Relaxed structures from a DFT study of an SnS-type monolayer of SnTe; at -4% biaxial strain

They can include metastable forms, forms that only their symmetry keeps from distorting, and reference structures, such as a clean host or a free molecule. Many lattices were held, and may come from another functional.

A free-standing sheet (2 Sn and 2 Te atoms), relaxed in r2SCAN+rVV10:
4
Lattice="4.4209 0 0 0 4.3205 0 0 0 18" pbc="T T F"
Te 0.188 0 7.4
Sn 2.399 2.16 7.679
Sn 0.187 0 10.321
Te 2.397 2.16 10.6

A free-standing sheet (2 Sn and 2 Te atoms), relaxed in r2SCAN:
4
Lattice="4.5019 0 0 0 4.3248 0 0 0 18" pbc="T T F"
Te 0.191 0 7.416
Sn 2.442 2.163 7.668
Sn 0.191 0 10.332
Te 2.442 2.162 10.584

A free-standing sheet (2 Sn and 2 Te atoms), relaxed in r2SCAN while held at one point of the path of reversal:
4
Lattice="4.5019 0 0 0 4.3248 0 0 0 18" pbc="T T F"
Te 0.191 0.002 7.439
Sn 2.441 2.161 7.687
Sn 0.192 4.322 10.354
Te 2.442 2.165 10.603

A free-standing sheet (2 Sn and 2 Te atoms), relaxed in PBEsol:
4
Lattice="4.2941 0 0 0 4.2942 0 0 0 18" pbc="T T F"
Te 0.182 0 7.344
Sn 2.329 2.147 7.727
Sn 0.182 0 10.273
Te 2.329 2.147 10.656

A free-standing sheet (2 Sn and 2 Te atoms), relaxed in LDA:
4
Lattice="4.2585 0 0 0 4.2586 0 0 0 18" pbc="T T F"
Te 0.181 0 7.354
Sn 2.31 2.129 7.73
Sn 0.18 0 10.27
Te 2.309 2.129 10.646
